Relaxed structures from a DFT study of gaseous AsH2(iPr); name: isopropylarsine

They can include metastable forms and fragments. An ion may have rearranged or come apart. Learned potentials proposed many of the starting structures.

The neutral form of AsH2(iPr) (1 As, 3 C and 9 H atoms, singlet), relaxed in ωB97X-D3(BJ):
13
pbc="F F F"
As 1.656 -0.307 -1.047
H 1.067 -1.303 -2.036
H 1.111 0.891 -1.813
C 0.364 0.744 1.273
C 0.178 -0.387 0.259
C -1.208 -0.361 -0.381
H 0.267 1.729 0.786
H -0.401 0.69 2.065
H 1.354 0.704 1.755
H 0.321 -1.352 0.775
H -1.365 0.58 -0.935
H -1.997 -0.435 0.387
H -1.345 -1.193 -1.09

The cation of AsH2(iPr) (1 As, 3 C and 9 H atoms, charge +1, doublet), relaxed in ωB97X-D3(BJ):
13
pbc="F F F"
As 1.317 0.137 -1.286
H 2.697 -0.254 -0.839
H 1.313 1.637 -1.368
C -1.441 -0.019 -0.565
C -0.078 -0.51 -0.089
C 0.341 -0.006 1.298
H -1.697 -0.402 -1.563
H -1.497 1.081 -0.575
H -2.205 -0.383 0.139
H -0.002 -1.607 -0.149
H 0.327 1.094 1.361
H 1.326 -0.38 1.615
H -0.401 -0.387 2.02
